Relaxed structures from a DFT study of the etch step *RhF + *F → RhF2(g) (the Rh is an adatom, and takes F from the terrace) on Rh(111) with 1.0 F per nm² on its terrace

They can include metastable forms and reference structures, such as a clean host or a free molecule. Learned potentials proposed many of the starting structures, and made any amorphous part.

A slab (2 F and 65 Rh atoms), relaxed in r2SCAN+rVV10 with the first 32 atoms held:
67
Lattice="10.7142 0 0 -5.3571 9.2788 0 0 0 22.5" pbc="T T F"
Rh 0 1.546 6
Rh 2.679 1.546 6
Rh 5.357 1.546 6
Rh 8.036 1.546 6
Rh -1.339 3.866 6
Rh 1.339 3.866 6
Rh 4.018 3.866 6
Rh 6.696 3.866 6
Rh -2.679 6.186 6
Rh 0 6.186 6
Rh 2.679 6.186 6
Rh 5.357 6.186 6
Rh -4.018 8.506 6
Rh -1.339 8.506 6
Rh 1.339 8.506 6
Rh 4.018 8.506 6
Rh 1.339 0.773 8.187
Rh 4.018 0.773 8.187
Rh 6.696 0.773 8.187
Rh 9.375 0.773 8.187
Rh 0 3.093 8.187
Rh 2.679 3.093 8.187
Rh 5.357 3.093 8.187
Rh 8.036 3.093 8.187
Rh -1.339 5.413 8.187
Rh 1.339 5.413 8.187
Rh 4.018 5.413 8.187
Rh 6.696 5.413 8.187
Rh -2.679 7.732 8.187
Rh 0 7.732 8.187
Rh 2.679 7.732 8.187
Rh 5.357 7.732 8.187
Rh 2.679 0.001 10.324
Rh 8.034 0.001 10.329
Rh -1.335 2.328 10.34
Rh 1.335 2.329 10.343
Rh 4.017 2.32 10.326
Rh 6.697 2.319 10.323
Rh 0.001 4.639 10.328
Rh 2.669 4.64 10.344
Rh 5.357 4.639 10.332
Rh -1.333 6.95 10.335
Rh 1.335 6.949 10.343
Rh -4.012 6.956 10.321
Rh 4.011 6.954 10.331
Rh -2.668 4.664 10.378
Rh -5.334 9.275 10.373
Rh -0.022 9.266 10.366
Rh -0.007 1.542 12.504
Rh 8.03 1.535 12.487
Rh 2.687 1.562 12.485
Rh 5.365 1.554 12.489
Rh -1.416 3.815 12.526
Rh 1.418 3.824 12.52
Rh 4.032 3.867 12.491
Rh 6.68 3.857 12.492
Rh -2.694 6.162 12.511
Rh 0.018 6.249 12.517
Rh 2.69 6.196 12.503
Rh 5.331 6.175 12.48
Rh -4.049 8.52 12.503
Rh -1.316 8.53 12.507
Rh 1.356 8.514 12.493
Rh 4.009 8.506 12.488
F -2.706 7.758 14.073
Rh 0.008 4.614 14.321
F 0.026 4.586 16.177

A slab (2 F and 65 Rh atoms), relaxed in r2SCAN+rVV10 with the first 32 atoms held:
67
Lattice="10.7142 0 0 -5.3571 9.2788 0 0 0 22.5" pbc="T T F"
Rh 0 1.546 6
Rh 2.679 1.546 6
Rh 5.357 1.546 6
Rh 8.036 1.546 6
Rh -1.339 3.866 6
Rh 1.339 3.866 6
Rh 4.018 3.866 6
Rh 6.696 3.866 6
Rh -2.679 6.186 6
Rh 0 6.186 6
Rh 2.679 6.186 6
Rh 5.357 6.186 6
Rh -4.018 8.506 6
Rh -1.339 8.506 6
Rh 1.339 8.506 6
Rh 4.018 8.506 6
Rh 1.339 0.773 8.187
Rh 4.018 0.773 8.187
Rh 6.696 0.773 8.187
Rh 9.375 0.773 8.187
Rh 0 3.093 8.187
Rh 2.679 3.093 8.187
Rh 5.357 3.093 8.187
Rh 8.036 3.093 8.187
Rh -1.339 5.413 8.187
Rh 1.339 5.413 8.187
Rh 4.018 5.413 8.187
Rh 6.696 5.413 8.187
Rh -2.679 7.732 8.187
Rh 0 7.732 8.187
Rh 2.679 7.732 8.187
Rh 5.357 7.732 8.187
Rh 2.679 0.003 10.333
Rh 1.345 2.322 10.339
Rh 4.012 2.322 10.339
Rh 6.698 2.319 10.327
Rh 9.373 2.319 10.327
Rh -2.679 4.639 10.333
Rh 0.01 4.64 10.343
Rh 2.679 4.642 10.319
Rh 5.347 4.64 10.343
Rh -1.331 6.953 10.333
Rh 1.345 6.953 10.35
Rh 4.012 6.954 10.349
Rh 6.688 6.953 10.332
Rh 2.679 9.278 10.316
Rh 0.02 9.266 10.371
Rh 5.337 9.266 10.371
Rh 0.008 1.544 12.489
Rh 2.678 1.53 12.502
Rh 5.349 1.544 12.489
Rh 8.036 1.584 12.475
Rh 1.261 3.819 12.518
Rh 4.096 3.818 12.518
Rh -1.349 3.876 12.49
Rh 6.705 3.876 12.49
Rh -2.679 6.192 12.489
Rh -0.025 6.185 12.503
Rh 2.679 6.21 12.492
Rh 5.382 6.185 12.503
Rh -4.015 8.499 12.491
Rh -1.342 8.499 12.491
Rh 1.341 8.533 12.532
Rh 4.016 8.532 12.532
F 2.678 8.537 14.192
Rh 2.679 4.594 14.323
F 2.68 4.544 16.177

A slab (2 F and 65 Rh atoms, net moment 0.9 μB), relaxed in r2SCAN+rVV10 with the first 32 atoms held:
67
Lattice="10.7142 0 0 -5.3571 9.2788 0 0 0 22.5" pbc="T T F"
Rh 0 1.546 6
Rh 2.679 1.546 6
Rh 5.357 1.546 6
Rh 8.036 1.546 6
Rh -1.339 3.866 6
Rh 1.339 3.866 6
Rh 4.018 3.866 6
Rh 6.696 3.866 6
Rh -2.679 6.186 6
Rh 0 6.186 6
Rh 2.679 6.186 6
Rh 5.357 6.186 6
Rh -4.018 8.506 6
Rh -1.339 8.506 6
Rh 1.339 8.506 6
Rh 4.018 8.506 6
Rh 1.339 0.773 8.187
Rh 4.018 0.773 8.187
Rh 6.696 0.773 8.187
Rh 9.375 0.773 8.187
Rh 0 3.093 8.187
Rh 2.679 3.093 8.187
Rh 5.357 3.093 8.187
Rh 8.036 3.093 8.187
Rh -1.339 5.413 8.187
Rh 1.339 5.413 8.187
Rh 4.018 5.413 8.187
Rh 6.696 5.413 8.187
Rh -2.679 7.732 8.187
Rh 0 7.732 8.187
Rh 2.679 7.732 8.187
Rh 5.357 7.732 8.187
Rh 2.678 0.003 10.343
Rh 8.035 0 10.321
Rh -1.34 2.32 10.335
Rh 1.344 2.32 10.343
Rh 4.013 2.32 10.343
Rh 6.697 2.32 10.335
Rh -2.679 4.639 10.342
Rh 0.008 4.641 10.348
Rh 2.678 4.643 10.325
Rh 5.349 4.642 10.348
Rh -1.332 6.953 10.342
Rh 6.688 6.953 10.342
Rh 1.343 6.953 10.353
Rh 4.014 6.954 10.353
Rh 0.02 9.265 10.378
Rh 5.337 9.266 10.378
Rh 0.008 1.544 12.497
Rh 2.678 1.533 12.51
Rh 5.349 1.543 12.498
Rh 8.035 1.583 12.482
Rh 1.264 3.819 12.52
Rh 4.093 3.819 12.52
Rh -1.347 3.875 12.5
Rh 6.705 3.876 12.499
Rh -2.679 6.191 12.501
Rh -0.022 6.185 12.511
Rh 2.678 6.201 12.496
Rh 5.379 6.185 12.512
Rh -4.016 8.5 12.501
Rh -1.341 8.501 12.5
Rh 1.342 8.531 12.536
Rh 4.014 8.531 12.536
F 2.68 8.519 14.196
Rh 2.68 4.583 14.336
F 2.682 4.51 16.192

A slab (2 F and 65 Rh atoms), relaxed in r2SCAN+rVV10 with the first 32 atoms held:
67
Lattice="10.7142 0 0 -5.3571 9.2788 0 0 0 22.5" pbc="T T F"
Rh 0 1.546 6
Rh 2.679 1.546 6
Rh 5.357 1.546 6
Rh 8.036 1.546 6
Rh -1.339 3.866 6
Rh 1.339 3.866 6
Rh 4.018 3.866 6
Rh 6.696 3.866 6
Rh -2.679 6.186 6
Rh 0 6.186 6
Rh 2.679 6.186 6
Rh 5.357 6.186 6
Rh -4.018 8.506 6
Rh -1.339 8.506 6
Rh 1.339 8.506 6
Rh 4.018 8.506 6
Rh 1.339 0.773 8.187
Rh 4.018 0.773 8.187
Rh 6.696 0.773 8.187
Rh 9.375 0.773 8.187
Rh 0 3.093 8.187
Rh 2.679 3.093 8.187
Rh 5.357 3.093 8.187
Rh 8.036 3.093 8.187
Rh -1.339 5.413 8.187
Rh 1.339 5.413 8.187
Rh 4.018 5.413 8.187
Rh 6.696 5.413 8.187
Rh -2.679 7.732 8.187
Rh 0 7.732 8.187
Rh 2.679 7.732 8.187
Rh 5.357 7.732 8.187
Rh 1.34 2.316 10.327
Rh 4.018 2.325 10.334
Rh 6.694 2.321 10.33
Rh 9.374 2.317 10.328
Rh -2.676 4.64 10.332
Rh 0.002 4.642 10.328
Rh 2.676 4.641 10.332
Rh 5.352 4.64 10.336
Rh -4.017 6.956 10.333
Rh -1.332 6.96 10.345
Rh 1.34 6.961 10.341
Rh 4.011 6.954 10.338
Rh 0.001 9.278 10.318
Rh 5.355 9.274 10.331
Rh -2.658 9.263 10.368
Rh 2.657 9.264 10.369
Rh 0.004 1.546 12.484
Rh 2.662 1.556 12.485
Rh 5.355 1.59 12.477
Rh 8.051 1.559 12.486
Rh 1.332 3.82 12.534
Rh -1.356 3.852 12.496
Rh 4.023 3.87 12.5
Rh 6.699 3.88 12.488
Rh -0.02 6.145 12.535
Rh -2.681 6.18 12.489
Rh 5.352 6.193 12.491
Rh -4.02 8.502 12.488
Rh -1.332 8.522 12.527
Rh 4.016 8.499 12.492
Rh 1.332 8.552 12.534
Rh 2.708 6.203 12.563
F -0.023 8.571 14.192
Rh 1.37 5.371 14.411
F 1.376 5.288 16.265

A slab (2 F and 65 Rh atoms, net moment 0.4 μB), relaxed in r2SCAN+rVV10 with the first 32 atoms held:
67
Lattice="10.7142 0 0 -5.3571 9.2788 0 0 0 22.5" pbc="T T F"
Rh 0 1.546 6
Rh 2.679 1.546 6
Rh 5.357 1.546 6
Rh 8.036 1.546 6
Rh -1.339 3.866 6
Rh 1.339 3.866 6
Rh 4.018 3.866 6
Rh 6.696 3.866 6
Rh -2.679 6.186 6
Rh 0 6.186 6
Rh 2.679 6.186 6
Rh 5.357 6.186 6
Rh -4.018 8.506 6
Rh -1.339 8.506 6
Rh 1.339 8.506 6
Rh 4.018 8.506 6
Rh 1.339 0.773 8.187
Rh 4.018 0.773 8.187
Rh 6.696 0.773 8.187
Rh 9.375 0.773 8.187
Rh 0 3.093 8.187
Rh 2.679 3.093 8.187
Rh 5.357 3.093 8.187
Rh 8.036 3.093 8.187
Rh -1.339 5.413 8.187
Rh 1.339 5.413 8.187
Rh 4.018 5.413 8.187
Rh 6.696 5.413 8.187
Rh -2.679 7.732 8.187
Rh 0 7.732 8.187
Rh 2.679 7.732 8.187
Rh 5.357 7.732 8.187
Rh 5.359 -0.001 10.325
Rh 1.34 2.316 10.334
Rh 4.018 2.325 10.342
Rh 6.694 2.321 10.339
Rh 9.374 2.317 10.335
Rh -2.676 4.639 10.341
Rh 0.001 4.642 10.333
Rh 2.678 4.641 10.336
Rh 5.353 4.639 10.343
Rh -1.333 6.96 10.35
Rh 1.34 6.96 10.344
Rh 4.013 6.955 10.343
Rh 6.697 6.955 10.342
Rh 5.355 9.274 10.34
Rh -2.659 9.264 10.374
Rh 2.658 9.264 10.375
Rh 0.003 1.546 12.493
Rh 2.661 1.556 12.492
Rh 5.355 1.585 12.485
Rh 8.05 1.558 12.494
Rh 1.331 3.819 12.539
Rh -1.353 3.852 12.505
Rh 4.02 3.87 12.51
Rh 6.699 3.877 12.498
Rh -0.021 6.144 12.535
Rh -2.681 6.18 12.498
Rh 5.352 6.192 12.5
Rh -4.02 8.502 12.499
Rh -1.333 8.522 12.532
Rh 1.332 8.548 12.538
Rh 4.016 8.499 12.499
Rh 2.708 6.201 12.565
F -0.024 8.567 14.198
Rh 1.371 5.377 14.423
F 1.371 5.257 16.282

A slab (2 F and 65 Rh atoms, net moment 1.6 μB), relaxed in r2SCAN+rVV10 with the first 32 atoms held:
67
Lattice="10.7142 0 0 -5.3571 9.2788 0 0 0 22.5" pbc="T T F"
Rh 0 1.546 6
Rh 2.679 1.546 6
Rh 5.357 1.546 6
Rh 8.036 1.546 6
Rh -1.339 3.866 6
Rh 1.339 3.866 6
Rh 4.018 3.866 6
Rh 6.696 3.866 6
Rh -2.679 6.186 6
Rh 0 6.186 6
Rh 2.679 6.186 6
Rh 5.357 6.186 6
Rh -4.018 8.506 6
Rh -1.339 8.506 6
Rh 1.339 8.506 6
Rh 4.018 8.506 6
Rh 1.339 0.773 8.187
Rh 4.018 0.773 8.187
Rh 6.696 0.773 8.187
Rh 9.375 0.773 8.187
Rh 0 3.093 8.187
Rh 2.679 3.093 8.187
Rh 5.357 3.093 8.187
Rh 8.036 3.093 8.187
Rh -1.339 5.413 8.187
Rh 1.339 5.413 8.187
Rh 4.018 5.413 8.187
Rh 6.696 5.413 8.187
Rh -2.679 7.732 8.187
Rh 0 7.732 8.187
Rh 2.679 7.732 8.187
Rh 5.357 7.732 8.187
Rh 2.679 0.002 10.331
Rh 8.034 0.001 10.336
Rh -1.335 2.327 10.344
Rh 1.335 2.328 10.349
Rh 4.016 2.32 10.335
Rh 6.696 2.32 10.33
Rh 0.001 4.639 10.331
Rh 2.67 4.641 10.349
Rh 5.356 4.639 10.341
Rh -4.013 6.956 10.33
Rh -1.334 6.95 10.34
Rh 1.337 6.95 10.349
Rh 4.011 6.954 10.341
Rh -2.669 4.664 10.384
Rh -5.336 9.275 10.379
Rh -0.021 9.267 10.371
Rh -0.008 1.543 12.512
Rh 8.031 1.537 12.495
Rh 2.685 1.56 12.493
Rh 5.365 1.554 12.498
Rh -1.412 3.817 12.529
Rh 1.414 3.826 12.524
Rh 4.029 3.867 12.501
Rh 6.682 3.857 12.5
Rh -2.693 6.162 12.516
Rh 0.017 6.248 12.52
Rh 2.689 6.194 12.511
Rh 5.334 6.175 12.492
Rh -4.049 8.52 12.509
Rh -1.316 8.529 12.512
Rh 1.355 8.514 12.501
Rh 4.008 8.507 12.498
F -2.703 7.757 14.08
Rh 0.008 4.619 14.329
F 0.031 4.589 16.185

A molecule (2 F and 1 Rh atoms, net moment 3 μB), relaxed in r2SCAN+rVV10:
3
pbc="F F F"
Rh 0 0 -0.001
F -0.009 -1.71 0.69
F 0.009 1.71 -0.69

A slab (2 F and 65 Rh atoms, net moment 0.9 μB), relaxed in r2SCAN+rVV10 with the first 32 atoms held:
67
Lattice="10.7142 0 0 -5.3571 9.2788 0 0 0 22.5" pbc="T T F"
Rh 0 1.546 6
Rh 2.679 1.546 6
Rh 5.357 1.546 6
Rh 8.036 1.546 6
Rh -1.339 3.866 6
Rh 1.339 3.866 6
Rh 4.018 3.866 6
Rh 6.696 3.866 6
Rh -2.679 6.186 6
Rh 0 6.186 6
Rh 2.679 6.186 6
Rh 5.357 6.186 6
Rh -4.018 8.506 6
Rh -1.339 8.506 6
Rh 1.339 8.506 6
Rh 4.018 8.506 6
Rh 1.339 0.773 8.187
Rh 4.018 0.773 8.187
Rh 6.696 0.773 8.187
Rh 9.375 0.773 8.187
Rh 0 3.093 8.187
Rh 2.679 3.093 8.187
Rh 5.357 3.093 8.187
Rh 8.036 3.093 8.187
Rh -1.339 5.413 8.187
Rh 1.339 5.413 8.187
Rh 4.018 5.413 8.187
Rh 6.696 5.413 8.187
Rh -2.679 7.732 8.187
Rh 0 7.732 8.187
Rh 2.679 7.732 8.187
Rh 5.357 7.732 8.187
Rh 2.678 0.005 10.332
Rh 5.358 0 10.338
Rh 10.711 0.002 10.337
Rh -1.34 2.322 10.337
Rh 1.342 2.328 10.346
Rh 6.695 2.32 10.338
Rh -2.678 4.638 10.338
Rh 2.68 4.638 10.338
Rh 4.012 6.952 10.346
Rh 6.692 6.957 10.332
Rh 2.676 9.278 10.337
Rh 4.018 2.332 10.358
Rh 0.007 4.641 10.355
Rh 5.347 4.633 10.357
Rh -1.324 6.95 10.359
Rh 1.342 6.952 10.355
Rh -0.001 1.546 12.495
Rh 2.672 1.531 12.491
Rh 5.363 1.537 12.494
Rh 8.037 1.546 12.497
Rh 1.31 3.84 12.529
Rh -1.359 3.855 12.496
Rh 4.044 3.851 12.548
Rh 6.707 3.866 12.494
Rh -2.697 6.193 12.491
Rh -0.037 6.207 12.542
Rh 2.687 6.224 12.529
Rh 5.367 6.199 12.491
Rh -4.022 8.508 12.493
Rh -1.354 8.518 12.491
Rh 1.339 8.528 12.496
Rh 4.018 8.507 12.495
F 3.736 4.03 14.63
Rh 2.007 5.027 14.576
F 0.281 6.023 14.632

A slab (2 F and 65 Rh atoms, net moment 0.9 μB), relaxed in r2SCAN+rVV10 with the first 32 atoms held:
67
Lattice="10.7142 0 0 -5.3571 9.2788 0 0 0 22.5" pbc="T T F"
Rh 0 1.546 6
Rh 2.679 1.546 6
Rh 5.357 1.546 6
Rh 8.036 1.546 6
Rh -1.339 3.866 6
Rh 1.339 3.866 6
Rh 4.018 3.866 6
Rh 6.696 3.866 6
Rh -2.679 6.186 6
Rh 0 6.186 6
Rh 2.679 6.186 6
Rh 5.357 6.186 6
Rh -4.018 8.506 6
Rh -1.339 8.506 6
Rh 1.339 8.506 6
Rh 4.018 8.506 6
Rh 1.339 0.773 8.187
Rh 4.018 0.773 8.187
Rh 6.696 0.773 8.187
Rh 9.375 0.773 8.187
Rh 0 3.093 8.187
Rh 2.679 3.093 8.187
Rh 5.357 3.093 8.187
Rh 8.036 3.093 8.187
Rh -1.339 5.413 8.187
Rh 1.339 5.413 8.187
Rh 4.018 5.413 8.187
Rh 6.696 5.413 8.187
Rh -2.679 7.732 8.187
Rh 0 7.732 8.187
Rh 2.679 7.732 8.187
Rh 5.357 7.732 8.187
Rh 8.034 -0.001 10.34
Rh 10.71 0.003 10.343
Rh -1.34 2.322 10.341
Rh 4.012 2.308 10.334
Rh 6.696 2.32 10.336
Rh -2.677 4.644 10.337
Rh 0.007 4.638 10.349
Rh 2.686 4.636 10.31
Rh 5.364 4.65 10.334
Rh -1.346 6.963 10.337
Rh 1.344 6.954 10.349
Rh -0.003 9.276 10.337
Rh 2.671 0.026 10.38
Rh 1.334 2.33 10.352
Rh 4.006 6.959 10.351
Rh 6.671 6.953 10.379
Rh 4.095 3.822 12.42
Rh 5.372 1.525 12.491
Rh 8.034 1.547 12.499
Rh -0.017 1.552 12.496
Rh -1.336 3.871 12.498
Rh 1.34 3.9 12.515
Rh 6.722 3.864 12.491
Rh -2.678 6.187 12.501
Rh -0.023 6.198 12.499
Rh 2.649 6.17 12.515
Rh -4.022 8.507 12.504
Rh -1.34 8.504 12.501
Rh 1.336 8.5 12.498
Rh 4.005 8.519 12.495
Rh 2.657 1.555 12.575
Rh 5.337 6.2 12.574
Rh 3.108 4.365 14.508
F 2.433 2.472 14.612
F 4.36 5.936 14.612

A slab (2 F and 65 Rh atoms, net moment 0.9 μB), relaxed in r2SCAN+rVV10 with the first 32 atoms held:
67
Lattice="10.7142 0 0 -5.3571 9.2788 0 0 0 22.5" pbc="T T F"
Rh 0 1.546 6
Rh 2.679 1.546 6
Rh 5.357 1.546 6
Rh 8.036 1.546 6
Rh -1.339 3.866 6
Rh 1.339 3.866 6
Rh 4.018 3.866 6
Rh 6.696 3.866 6
Rh -2.679 6.186 6
Rh 0 6.186 6
Rh 2.679 6.186 6
Rh 5.357 6.186 6
Rh -4.018 8.506 6
Rh -1.339 8.506 6
Rh 1.339 8.506 6
Rh 4.018 8.506 6
Rh 1.339 0.773 8.187
Rh 4.018 0.773 8.187
Rh 6.696 0.773 8.187
Rh 9.375 0.773 8.187
Rh 0 3.093 8.187
Rh 2.679 3.093 8.187
Rh 5.357 3.093 8.187
Rh 8.036 3.093 8.187
Rh -1.339 5.413 8.187
Rh 1.339 5.413 8.187
Rh 4.018 5.413 8.187
Rh 6.696 5.413 8.187
Rh -2.679 7.732 8.187
Rh 0 7.732 8.187
Rh 2.679 7.732 8.187
Rh 5.357 7.732 8.187
Rh 1.348 2.318 10.346
Rh 4.018 2.322 10.338
Rh 6.687 2.318 10.346
Rh 9.375 2.316 10.337
Rh 0.004 4.636 10.332
Rh 8.032 4.636 10.332
Rh -4.018 6.961 10.338
Rh 1.34 6.96 10.338
Rh 4.018 6.958 10.337
Rh -5.355 9.277 10.337
Rh 2.676 9.277 10.337
Rh 2.683 0.005 10.355
Rh 5.352 0.005 10.356
Rh 2.69 4.634 10.358
Rh 5.346 4.634 10.358
Rh -1.339 6.976 10.359
Rh -0.002 1.546 12.495
Rh 2.642 1.536 12.529
Rh 5.394 1.535 12.529
Rh 8.037 1.546 12.495
Rh -1.339 3.861 12.492
Rh 1.323 3.869 12.491
Rh 4.018 3.896 12.549
Rh 6.713 3.869 12.491
Rh -2.681 6.167 12.491
Rh 0.002 6.167 12.491
Rh 2.673 6.196 12.494
Rh 5.362 6.195 12.494
Rh -4.037 8.494 12.496
Rh -1.339 8.462 12.544
Rh 1.359 8.494 12.496
Rh 4.018 8.507 12.498
Rh 4.017 1.543 14.575
F 4.018 3.538 14.632
F -1.34 8.83 14.633
